Relaxed structures: amorphous SiO2/HfO2 with an oxide layer of 75% Ti and 25% Sc

Each slab has the added oxide between SiO2 below and HfO2 above. Learned potentials melted, quenched and relaxed it. DFT then relaxed only its middle, for up to 12 steps.

A slab (Hf24O111Sc2Si24Ti6), relaxed in r2SCAN:
167
Lattice="10.5 0 0 0 10.5 0 0 0 29" pbc="T T F"
O 3.003 5.303 5.252
O 2.218 7.992 5.286
O 0.328 6.162 5.486
O 0.389 10.054 5.523
O 3.007 0.001 5.815
O 3.948 2.685 5.806
Si 1.937 6.441 5.79
O 8.006 0.011 5.944
O 5.602 4.932 6.032
O 9.13 8.247 6.012
Si 1.809 9.397 6.048
Si 4.059 4.326 6.098
O 8.254 5.712 6.25
Si 9.46 9.825 6.306
Si 9.542 6.713 6.364
Si 3.913 1.186 6.525
O 5.473 0.71 6.681
Si 6.841 5.403 7.03
Si 6.946 0.243 7.187
O 2.064 6.485 7.416
O 3.537 4.511 7.579
O 1.465 8.93 7.611
O 9.767 10.467 7.796
O 6.519 6.773 7.853
O 10.076 6.903 7.89
O 3.166 1.264 7.97
O 7.665 1.368 8.138
O 7.048 4.171 8.085
O 6.835 9.361 8.057
Si 1.074 7.456 8.251
Si 9.141 1.09 8.813
Si 6.793 7.977 8.912
O 10.055 2.446 9.048
Si 3.497 4.298 9.176
Si 3.137 0.566 9.415
O 2.209 3.317 9.354
O 3.584 9.505 9.5
O 4.979 3.84 9.623
Si 6.581 4.032 9.631
O 8.111 7.708 9.776
Si 0.673 3.291 9.898
O 0.192 4.826 9.935
O 1.042 7.36 9.859
O 5.589 8.022 9.988
O 1.707 0.639 10.184
O 3.282 5.554 10.181
O 9.015 0.396 10.279
O 4.206 1.393 10.316
O 7.167 5.342 10.369
O 7.125 2.776 10.502
Si 4.379 8.768 10.727
Si 0.414 6.172 10.809
Si 7.955 6.607 10.971
O 0.825 2.723 11.425
O 9.482 6.432 11.495
O 3.522 7.706 11.574
Si 1.419 1.229 11.685
Si 3.09 6.158 11.681
O 4.783 9.901 11.837
Si 9.128 0.329 11.898
Si 4.38 0.976 11.869
O 1.498 6.011 11.997
Si 7.021 2.51 12.102
O 7.121 7.129 12.229
O 0.206 0.407 12.357
O 2.855 1.207 12.526
O 8.261 1.565 12.515
O 5.574 1.837 12.517
O 8.52 9.483 12.509
O 7.139 3.929 12.856
O 3.829 5.442 12.949
Ti 7.905 8.118 13.541
Si 7.283 4.416 14.396
O 6.937 5.961 14.639
O 9.466 7.82 14.623
Ti 3.374 5.237 14.721
O 6.694 8.635 14.691
O 8.754 4.023 14.937
O 2.987 3.512 15.03
O 2.426 6.741 15.117
O 6.146 3.533 15.212
O 2.603 10.194 15.345
O 0.587 1.667 15.498
Hf 2.5 1.66 15.758
Sc 6.196 7.234 15.975
Hf 9.809 2.993 16.226
O 4.553 5.657 16.238
Hf 2.559 8.453 16.193
Ti 9.374 8.232 16.304
O 8.534 9.866 16.364
O 4.587 1.288 16.486
O 7.818 1.833 16.543
Ti 6.077 2.447 16.627
O 4.614 8.58 16.634
O 0.767 4.256 16.721
O 8.047 7.048 16.889
O 0.616 8.738 16.984
Ti 8.093 0.279 17.815
O 2.176 1.608 17.838
Hf 4.805 10.165 17.847
O 8.998 3.888 17.924
O 9.803 1.456 18.04
O 5.881 3.759 18.041
Ti 4.346 5.583 18.032
O 2.807 6.831 17.973
O 2.751 9.581 18.093
O 6.078 6.41 18.239
O 6.301 1.138 18.291
Sc 1.201 5.299 18.262
O 6.676 9.253 18.298
Hf 0.805 0.005 18.408
Hf 8.055 5.564 18.408
O 9.914 6.41 18.371
O 3.207 4.284 18.629
O 9.341 9.577 18.817
Hf 2.522 2.618 19.585
Hf 9.563 2.836 19.633
Hf 6.333 2.628 19.704
O 0.829 3.851 19.654
Hf 6.098 7.901 19.671
Hf 9.968 7.896 19.731
Hf 2.786 8.079 19.66
O 4.549 9.226 19.741
O 1.072 9.185 19.917
O 7.833 4.116 20.007
O 0.941 1.327 20.123
O 8.007 1.474 20.133
O 4.412 1.86 20.079
O 4.417 6.662 20.093
O 7.994 6.982 20.058
O 1.156 6.705 20.162
O 2.723 2.645 21.802
O 6.22 2.645 21.799
O 9.721 2.647 21.799
O 2.723 7.892 21.786
O 6.227 7.896 21.785
O 9.73 7.893 21.783
O 2.725 0.117 21.99
O 6.223 0.119 21.993
O 9.726 0.119 21.987
O 2.726 5.363 21.985
O 6.225 5.366 21.977
O 9.725 5.365 21.983
Hf 0.975 1.234 22.281
Hf 4.474 1.234 22.285
Hf 7.975 1.234 22.282
Hf 0.976 6.48 22.265
Hf 4.475 6.482 22.264
Hf 7.975 6.483 22.264
Hf 2.725 3.898 23.384
Hf 6.224 3.901 23.379
Hf 9.723 3.899 23.381
Hf 2.724 9.141 23.373
Hf 6.225 9.143 23.375
Hf 9.727 9.142 23.371
O 0.975 7.844 23.741
O 4.478 7.849 23.737
O 7.978 7.85 23.737
O 0.97 2.6 23.756
O 4.476 2.603 23.759
O 7.972 2.605 23.755
O 0.975 5.043 23.799
O 4.476 5.047 23.799
O 7.972 5.049 23.797
O 0.975 10.287 23.803
O 4.471 10.29 23.808
O 7.978 10.291 23.803

A slab (Hf24O111Sc2Si24Ti6), relaxed in r2SCAN:
167
Lattice="10.5 0 0 0 10.5 0 0 0 29" pbc="T T F"
O 2.867 2.865 5.431
O 5.545 3.432 5.397
O 0.218 3.483 5.392
O 0.972 0.906 5.529
O 7.656 1.917 5.466
O 0.403 8.743 5.586
O 8.999 10.304 5.585
O 10.279 6.094 5.703
O 8.203 4.44 5.802
Si 1.363 2.436 5.919
Si 7.058 3.302 6.014
O 2.228 7.192 6.115
Si 0.024 10.211 6.107
Si 9.795 4.607 6.153
Si 7.805 0.562 6.331
Si 4.264 2.882 6.277
Si 0.621 7.326 6.326
O 6.435 10.212 6.327
O 4.045 9.175 6.576
O 4.459 1.349 6.805
Si 3.308 7.849 7.124
Si 5.028 10.358 7.109
O 4.31 6.599 7.414
O 1.403 2.57 7.541
O 4.238 3.925 7.534
O 6.815 3.069 7.585
O 0.079 10.281 7.745
O 10.083 4.404 7.764
O 8.265 0.832 7.876
O 2.075 5.135 7.946
O 0.199 7.421 7.911
Si 3.682 5.298 8.168
Si 1.043 3.939 8.341
O 2.537 8.238 8.513
O 5.268 10.115 8.688
Si 9.358 0.05 8.797
Si 6.811 3.262 9.245
Si 1.154 7.723 9.19
O 8.679 9.177 9.277
O 6.81 4.843 9.582
O 3.987 5.579 9.731
O 0.899 3.704 9.862
O 9.95 0.916 9.996
O 5.511 2.585 10.024
O 8.179 2.738 9.972
O 1.29 6.374 10.118
Si 5.184 9.663 10.248
O 0.709 8.815 10.327
O 7.93 6.999 10.441
O 4.42 8.235 10.394
Si 8.024 8.582 10.62
O 2.908 2.493 10.862
Si 4.361 6.686 10.883
O 6.652 9.374 10.88
Si 9.133 1.915 10.983
Si 7.142 5.667 10.953
O 4.503 0.393 11.059
Si 4.476 2.022 11.177
Si 1.491 3.151 11.211
O 5.731 6.224 11.557
Si 1.635 6.193 11.693
O 10.494 2.604 11.769
Si 0.191 8.697 11.871
O 9.051 8.854 11.88
O 3.166 6.576 11.976
O 8.329 1.117 12.085
O 7.898 4.852 12.09
O 1.517 4.57 12.168
O 0.656 7.239 12.456
O 4.728 2.549 12.676
O 0.551 9.932 12.851
O 1.863 1.965 13.37
Sc 9.117 0.158 13.612
Hf 0.469 3.423 13.839
O 3.2 9.797 13.952
Sc 7.759 4.752 14.067
Ti 1.785 0.377 14.191
O 9.397 2.285 14.171
Si 4.967 2.746 14.307
O 9.948 5.094 14.253
O 6.345 3.517 14.483
O 6.973 6.472 14.603
O 8.569 9.102 14.756
O 5.107 1.229 14.938
O 5.703 9.006 14.867
O 3.744 3.481 15.136
O 0.123 0.223 15.205
Ti 4.396 10.129 15.313
Ti 7.128 8.003 15.428
O 0.784 7.391 15.573
O 0.845 3.204 15.763
O 2.577 0.66 15.97
Ti 9.573 2.142 16.04
Hf 10.421 5.722 16.117
Hf 10.184 8.888 16.11
O 8.302 0.887 16.342
O 8.728 3.816 16.293
O 8.869 7.138 16.375
Hf 3 3.78 16.968
O 1.506 5.21 17.316
O 6.61 8.202 17.293
O 4.195 9.629 17.319
O 1.241 9.438 17.512
O 4.27 5.047 17.644
Ti 2.725 0.196 17.723
O 3.724 2.042 17.89
O 9.202 9.148 17.946
O 9.823 2.082 17.995
O 9.633 5.583 18.108
Hf 8.251 0.527 18.328
Hf 8.384 3.842 18.276
O 7.055 5.289 18.421
Hf 8.083 7.162 18.366
O 7.069 2.374 18.607
O 6.536 0.01 19.105
Hf 5.298 8.889 19.093
O 1.53 0.64 19.264
Hf 5.191 1.862 19.322
O 1.624 3.517 19.251
Hf 0.739 5.458 19.322
Hf 5.223 5.631 19.296
O 1.378 7.299 19.35
Hf 0.34 8.991 19.358
Ti 0.523 2.12 19.56
O 4.121 7.287 19.742
O 6.588 7.408 19.653
O 4.131 0.149 19.776
O 9.52 0.32 19.875
O 4.608 3.742 19.891
O 9.595 3.754 19.889
O 9.406 7.484 19.862
O 0.197 2.025 21.47
O 5.446 2.025 21.468
O 0.199 5.526 21.471
O 5.449 5.527 21.47
O 0.198 9.025 21.469
O 5.448 9.025 21.47
O 2.919 2.023 21.664
O 8.17 2.023 21.663
O 2.919 5.521 21.665
O 8.17 5.522 21.665
O 2.92 9.021 21.665
O 8.169 9.022 21.665
Hf 4.033 0.272 21.952
Hf 9.283 0.272 21.952
Hf 4.033 3.772 21.953
Hf 9.285 3.772 21.953
Hf 4.034 7.272 21.954
Hf 9.284 7.273 21.953
Hf 1.447 2.021 23.053
Hf 6.697 2.021 23.053
Hf 1.448 5.521 23.055
Hf 6.698 5.521 23.055
Hf 1.448 9.019 23.055
Hf 6.698 9.02 23.053
O 0.152 0.274 23.426
O 5.401 0.276 23.426
O 0.151 3.774 23.427
O 5.402 3.775 23.425
O 0.151 7.276 23.429
O 5.401 7.275 23.428
O 2.593 0.27 23.475
O 7.843 0.27 23.476
O 2.594 3.771 23.479
O 7.844 3.77 23.477
O 2.592 7.268 23.478
O 7.842 7.27 23.477

A slab (Hf24O111Sc2Si24Ti6), relaxed in r2SCAN:
167
Lattice="10.5 0 0 0 10.5 0 0 0 29" pbc="T T F"
O 1.528 5.65 5.349
O 10.086 7.745 5.448
O 7.409 8.107 5.537
O 4.692 8.739 5.49
O 2.846 0.21 5.598
O 0.362 1.265 5.624
O 2.357 2.89 5.55
O 3.949 4.829 5.974
Si 0.961 7.053 6.03
O 2.122 8.178 5.969
O 8.904 10.155 6.018
Si 1.901 1.433 6.112
Si 2.369 4.428 6.104
O 8.444 2.309 6.25
Si 8.849 8.543 6.169
Si 3.306 9.261 6.196
O 6.804 4.389 6.262
Si 5.981 8.136 6.3
Si 9.491 1.085 6.47
Si 5.364 5.053 6.744
O 5.612 6.641 6.783
Si 8.04 3.655 7.073
O 9.398 4.539 7.325
O 0.579 6.617 7.547
O 1.598 4.3 7.559
O 6.166 9.104 7.608
O 1.927 1.31 7.745
O 8.875 8.168 7.743
O 3.611 9.394 7.796
O 9.86 1.13 8.057
Si 0.256 5.11 8.063
O 5.057 4.369 8.174
O 7.438 3.297 8.55
Si 4.966 9.235 8.687
Si 0.757 1.27 8.861
Si 6.037 3.71 9.241
O 7.559 6.559 9.303
Si 8.402 7.951 9.261
O 5.069 0.06 9.569
O 0.287 5.357 9.664
O 1.055 10.38 9.654
O 4.779 8.018 9.786
O 0.848 2.517 9.87
O 5.288 2.472 9.86
O 7.583 9.149 10.008
O 9.613 7.67 10.254
O 1.574 7.797 10.349
O 6.186 4.719 10.453
Si 0.378 6.726 10.582
Si 5.474 1.133 10.676
Si 7.194 5.902 10.751
Si 1.475 9.355 10.848
O 6.966 0.835 11.261
Si 1.337 2.799 11.386
Si 5.066 7.904 11.389
O 2.85 3.418 11.496
Si 7.194 9.731 11.488
O 8.396 5.314 11.626
O 6.405 7 11.614
O 2.875 9.656 11.578
O 5.629 9.341 11.931
O 4.467 1.431 11.966
O 0.26 9.606 11.957
O 0.243 3.659 12.142
O 0.356 6.255 12.123
O 1.444 1.388 12.223
O 3.987 7.275 12.421
Si 4.015 2.976 12.549
O 8.145 9.217 12.651
O 5.415 3.691 12.758
Ti 9.713 5.016 12.848
Si 0.41 0.321 13.012
Sc 3.284 0.216 13.176
O 9.652 1.093 13.603
O 3.051 5.149 13.709
O 8.199 3.594 13.816
Si 4.077 6.355 13.761
O 3.349 2.503 13.974
Ti 6.582 4.242 14.111
O 5.591 5.907 14.109
O 9.087 6.487 14.117
O 1.512 10.328 14.119
Ti 8.392 8.25 14.189
O 10.372 4.162 14.644
Sc 1.88 3.993 14.818
O 6.801 8.124 15.039
O 9.445 9.293 15.136
O 3.83 0.295 15.177
Hf 9.44 2.233 15.246
O 3.885 7.255 15.182
O 6.038 3.092 15.424
O 1.116 6.108 15.439
O 0.875 1.982 15.637
O 7.252 5.382 15.808
Hf 4.347 2.067 16.025
Hf 9.54 5.614 15.967
Ti 5.993 6.835 16.033
Ti 2.206 7.311 16.096
Hf 1.886 0.296 16.152
O 1.31 8.843 16.334
O 3.036 3.66 16.444
O 8.88 3.715 16.697
O 8.761 0.94 16.799
O 8.953 7.355 16.846
Hf 9.627 9.438 17.141
Hf 6.748 3.884 17.341
O 5.134 5.129 17.397
O 3.233 1.111 17.459
O 5.678 1.985 17.612
O 0.181 5.341 17.711
O 6.323 7.441 17.655
O 0.654 0.194 17.796
O 2.478 6.745 17.781
Hf 3.355 4.756 18.153
O 7.933 9.387 18.283
O 7.741 5.332 18.426
Hf 9.495 3.992 18.717
Hf 8.082 7.309 18.702
O 7.824 2.835 18.848
Hf 7.717 0.826 18.902
O 0.564 2.78 18.925
O 10.115 8.123 18.864
O 3.98 3.284 19.223
Hf 4.255 1.39 19.277
Hf 0.851 6.608 19.297
Ti 0.761 1.104 19.454
O 5.972 0.388 19.783
O 9.518 0.492 19.82
O 2.388 5.396 19.847
O 2.501 0.467 19.86
O 9.695 5.595 19.924
O 0.788 1.556 21.483
O 4.289 1.555 21.485
O 7.791 1.558 21.484
O 0.791 6.805 21.482
O 4.29 6.805 21.48
O 7.789 6.807 21.482
O 0.793 4.279 21.678
O 4.292 4.279 21.679
O 7.791 4.28 21.678
O 0.796 9.53 21.68
O 4.292 9.529 21.68
O 7.792 9.531 21.679
Hf 2.544 0.144 21.97
Hf 6.042 0.144 21.969
Hf 9.543 0.144 21.967
Hf 2.542 5.393 21.966
Hf 6.042 5.394 21.966
Hf 9.542 5.394 21.965
Hf 0.792 2.807 23.067
Hf 4.292 2.808 23.069
Hf 7.792 2.808 23.067
Hf 0.793 8.057 23.067
Hf 4.292 8.056 23.067
Hf 7.791 8.058 23.066
O 2.54 1.516 23.439
O 6.042 1.515 23.439
O 9.542 1.512 23.439
O 2.544 6.765 23.436
O 6.04 6.764 23.437
O 9.541 6.762 23.437
O 2.542 3.957 23.496
O 6.043 3.956 23.493
O 9.542 3.953 23.49
O 2.542 9.206 23.498
O 6.042 9.205 23.495
O 9.543 9.202 23.49

A slab (Hf24O111Sc2Si24Ti6), relaxed in r2SCAN:
167
Lattice="10.5 0 0 0 10.5 0 0 0 29" pbc="T T F"
O 2.196 9.582 5.267
O 3.457 1.497 5.406
O 4.907 9.695 5.426
O 3.56 4.339 5.649
O 2.229 6.995 5.552
O 10.252 8.343 5.782
Si 3.481 10.419 5.837
Si 1.383 8.343 5.986
O 7.583 8.795 6.037
Si 3.714 2.834 6.336
Si 2.72 5.62 6.316
O 10.402 2.577 6.547
Si 6.082 9.27 6.502
O 9.355 0.16 6.622
O 1.267 4.969 6.636
Si 9.071 9.065 6.693
O 5.261 2.635 6.856
O 6.335 0.138 7.317
Si 0.986 3.529 7.311
Si 9.438 1.567 7.403
O 2.467 2.821 7.433
O 5.471 8.047 7.366
O 3.37 10.364 7.478
O 7.912 2.169 7.556
O 3.667 6.087 7.562
O 1.453 8.596 7.592
Si 6.341 1.71 7.673
O 9.073 8.654 8.282
Si 4.519 7.212 8.375
Si 2.511 9.425 8.495
O 0.241 3.894 8.684
O 10.253 1.353 8.797
O 9.43 6.233 9.022
O 3.45 8.221 9.086
O 5.958 1.901 9.203
O 1.881 5.751 9.398
Si 0.256 5.345 9.512
Si 8.703 7.587 9.492
O 1.679 10.227 9.609
O 4.748 6.294 9.767
O 7.151 7.209 9.85
Si 0.529 0.783 10.071
Si 3.244 5.585 10.279
O 3.779 4.068 10.387
O 4.709 0.079 10.6
Si 5.886 1.192 10.63
O 1.275 1.991 10.859
O 9.337 7.951 10.937
O 9.918 0.194 11.088
O 7.266 0.46 11.052
O 0.081 5.583 11.119
Ti 6.479 6.211 11.317
O 5.426 2.38 11.617
O 8.702 2.503 11.591
O 7.822 5.051 11.65
O 1.262 7.959 11.681
Si 8.638 0.887 11.814
Si 4.362 3.569 11.838
O 3.033 6.134 11.784
Si 10.395 7.079 11.815
O 3.829 8.562 11.951
Si 4.118 10.132 12.049
Si 1.965 1.846 12.314
O 2.718 0.411 12.354
Si 2.651 7.585 12.411
Si 8.519 3.813 12.529
O 5.234 4.803 12.5
O 2.973 3.086 12.553
O 6.436 7.339 12.681
O 5.157 10.483 13.2
O 9.88 4.111 13.284
O 8.654 0.433 13.37
O 10.081 6.929 13.37
O 0.932 1.787 13.563
O 7.435 3.44 13.694
O 2.487 7.652 14.02
O 4.819 2.763 14.249
Si 6.58 7.518 14.333
Ti 5.954 4.135 14.369
O 7.756 8.54 14.712
Hf 0.478 3.534 14.834
O 6.825 5.99 14.866
Hf 4.934 0.936 14.953
O 5.171 8.052 14.994
Ti 8.347 10.282 15.048
Sc 1.089 0.372 15.11
O 1.315 5.2 15.065
Hf 0.589 7.117 15.069
O 0.254 9.134 15.171
O 3.139 10.224 15.152
O 6.803 0.551 15.49
Ti 3.54 8.504 15.641
O 1.703 2.142 16.028
O 9.589 0.889 16.074
O 9.414 3.649 16.053
O 6.261 3.851 16.176
Sc 7.992 5.121 16.407
O 9.595 6.577 16.404
O 2.358 7.311 16.473
O 4.407 1.665 16.761
O 3.81 9.093 17.52
Hf 9.279 2.212 17.613
O 8.07 9.081 17.676
Hf 2.649 2.353 17.786
O 3.995 3.93 17.836
Hf 5.826 2.756 17.942
O 7.88 3.752 18.018
O 0.628 3.124 18.104
Hf 9.249 7.547 18.131
O 0.662 8.409 18.143
O 7.342 1.353 18.213
O 7.542 6.206 18.19
Ti 2.666 7.594 18.295
O 2.176 0.646 18.741
O 4.28 6.861 18.81
O 9.723 0.748 18.998
O 1.989 5.958 18.975
O 4.684 1.53 19.184
Hf 4.165 10.158 19.301
Hf 7.777 10.175 19.253
Hf 3.966 5.049 19.442
Hf 0.677 9.945 19.407
Hf 0.614 4.572 19.483
Ti 7.915 4.908 19.48
O 9.613 5.988 19.454
O 5.939 4.092 19.706
O 5.955 9.35 19.786
O 2.444 3.597 19.936
O 2.524 8.851 19.899
O 9.34 8.853 19.936
O 9.32 3.584 19.98
O 0.666 10.119 21.534
O 4.163 10.117 21.534
O 7.665 10.118 21.536
O 0.667 4.87 21.552
O 4.166 4.869 21.554
O 7.668 4.871 21.553
O 0.668 2.347 21.743
O 4.171 2.345 21.743
O 7.67 2.347 21.744
O 0.667 7.592 21.735
O 4.168 7.593 21.737
O 7.667 7.592 21.736
Hf 2.42 3.461 22.039
Hf 5.919 3.461 22.04
Hf 9.418 3.463 22.039
Hf 2.418 8.71 22.019
Hf 5.918 8.709 22.019
Hf 9.418 8.708 22.019
Hf 0.669 0.872 23.122
Hf 4.169 0.871 23.122
Hf 7.67 0.872 23.123
Hf 0.667 6.128 23.132
Hf 4.167 6.129 23.133
Hf 7.667 6.129 23.133
O 2.416 4.837 23.508
O 5.917 4.837 23.507
O 9.416 4.837 23.508
O 2.419 10.084 23.487
O 5.916 10.084 23.486
O 9.421 10.082 23.487
O 2.419 2.022 23.558
O 5.921 2.022 23.561
O 9.419 2.021 23.561
O 2.417 7.278 23.552
O 5.917 7.279 23.554
O 9.417 7.278 23.554

A slab (Hf24O111Sc2Si24Ti6), relaxed in r2SCAN:
167
Lattice="10.5 0 0 0 10.5 0 0 0 29" pbc="T T F"
O 2.8 1.732 5.199
O 3.78 4.45 5.292
O 2.109 9.531 5.431
O 5.702 6.305 5.547
O 2.849 6.98 5.624
Si 4.111 5.93 5.943
Si 3.501 2.99 5.981
O 8.087 7.658 6.017
Si 2.239 0.499 6.129
O 0.204 7.961 6.329
Si 1.842 8.138 6.273
O 8.111 5.045 6.42
Si 7.133 6.383 6.419
O 4.866 2.257 6.471
O 9.102 10.183 6.535
O 0.777 1.049 6.556
O 8.94 2.442 6.844
Si 9.228 8.556 6.787
Si 9.775 1.052 7.144
O 2.535 3.349 7.246
O 3.264 0.193 7.411
Si 8.142 3.76 7.445
O 4.159 5.885 7.567
O 6.579 3.515 7.723
O 2.259 8.384 7.842
Si 5.511 2.351 7.945
O 6.653 6.576 7.961
O 4.837 8.443 7.975
Si 3.508 9.333 8.305
Si 5.133 6.892 8.41
O 8.918 8.432 8.377
O 6.283 1.079 8.591
O 9.939 0.973 8.763
Si 2.794 3.078 8.815
O 4.367 2.756 9.014
O 8.663 4.085 8.956
O 1.895 1.784 9.287
O 2.543 4.448 9.632
Si 10.101 8.404 9.576
O 0.75 9.591 9.573
Si 0.697 0.744 9.741
O 0.185 6.89 9.696
O 3.589 9.735 9.839
O 4.505 6.482 9.894
Si 6.685 1.179 10.2
O 7.808 0.084 10.5
Si 8.373 3.91 10.531
O 7.425 2.562 10.638
Si 3.476 5.404 10.63
O 6.644 8.161 10.562
O 9.326 8.619 10.98
O 5.346 0.791 11.063
O 9.885 4.172 11.11
Ti 0.455 5.746 11.095
Si 7.847 9.14 11.16
O 0.51 1.093 11.31
O 7.425 5.001 11.317
Si 4.129 10.215 11.277
O 2.231 6.074 11.45
O 4.382 4.512 11.612
O 2.862 0.231 12.078
Si 5.983 8.105 12.076
O 4.612 8.928 12.156
O 2.44 2.752 12.319
Si 1.716 1.327 12.391
O 10.119 6.555 12.475
O 5.878 6.662 12.736
O 7.24 9.014 12.691
Si 6.776 5.31 12.76
Ti 4.026 3.394 13.092
O 6.031 4.179 13.62
O 4.719 1.739 13.736
O 1.121 0.987 13.844
O 8.014 5.593 13.867
Si 9.59 6.119 13.934
O 10.498 4.851 14.393
O 3.339 4.019 14.562
O 9.743 7.314 15.011
Ti 5.64 1.217 15.141
O 7.114 2.202 15.233
Si 0.604 0.919 15.354
Sc 7.009 4.164 15.485
O 10.018 10.211 15.516
O 0.056 2.408 15.756
O 2.145 8.314 15.911
Ti 0.04 4.176 16.059
O 5.189 9.957 16.065
Hf 0.216 8.478 16.23
O 1.78 0.486 16.397
O 8.806 4.812 16.43
Sc 3.609 3.758 16.458
O 5.339 4.862 16.473
O 4.878 1.922 16.643
O 1.728 4.934 16.611
Ti 3.747 8.881 16.558
O 4.271 7.558 17.638
O 0.058 6.881 17.866
O 2.795 2.435 17.959
Hf 5.523 0.5 18.145
O 7.211 1.64 18.142
O 7.125 6.889 18.108
O 10.426 9.479 18.092
O 3.529 9.933 18.14
O 0.014 4.345 18.233
O 7.147 9.659 18.177
O 10.463 1.558 18.303
O 7.072 4.377 18.291
Hf 1.791 0.715 18.433
O 3.48 4.917 18.389
Ti 1.588 5.527 18.384
Hf 8.754 5.623 18.416
Hf 5.443 5.711 18.352
Hf 8.79 0.448 18.627
O 1.993 7.167 19.427
O 5.102 1.956 19.536
Hf 6.97 3.006 19.71
Hf 3.447 3.24 19.695
Hf 0.155 8.225 19.657
Hf 7.08 8.271 19.656
Hf 3.677 8.407 19.663
Hf 0.005 2.992 19.787
O 8.903 7.169 19.85
O 5.284 7.171 19.928
O 5.322 9.745 20.028
O 1.788 1.939 20.131
O 8.741 1.887 20.088
O 5.307 4.432 20.126
O 8.808 4.442 20.142
O 1.67 4.518 20.096
O 1.79 9.677 20.075
O 8.831 9.673 20.174
O 0.04 3.318 21.803
O 3.541 3.317 21.799
O 7.041 3.316 21.801
O 0.04 8.568 21.799
O 3.542 8.566 21.8
O 7.04 8.567 21.801
O 0.041 0.594 21.997
O 3.541 0.593 21.996
O 7.042 0.594 21.997
O 0.042 5.846 21.994
O 3.541 5.844 21.998
O 7.042 5.843 21.997
Hf 1.79 4.732 22.285
Hf 5.291 4.731 22.285
Hf 8.792 4.731 22.285
Hf 1.79 9.981 22.282
Hf 5.291 9.981 22.284
Hf 8.79 9.982 22.284
Hf 0.041 2.067 23.385
Hf 3.541 2.067 23.383
Hf 7.041 2.068 23.385
Hf 0.042 7.316 23.383
Hf 3.542 7.317 23.384
Hf 7.043 7.316 23.384
O 1.79 0.921 23.808
O 5.291 0.921 23.809
O 8.792 0.923 23.81
O 1.794 3.362 23.757
O 5.287 3.362 23.758
O 8.788 3.363 23.759
O 1.79 6.171 23.809
O 5.292 6.171 23.809
O 8.794 6.171 23.81
O 1.789 8.612 23.755
O 5.291 8.611 23.758
O 8.79 8.611 23.757
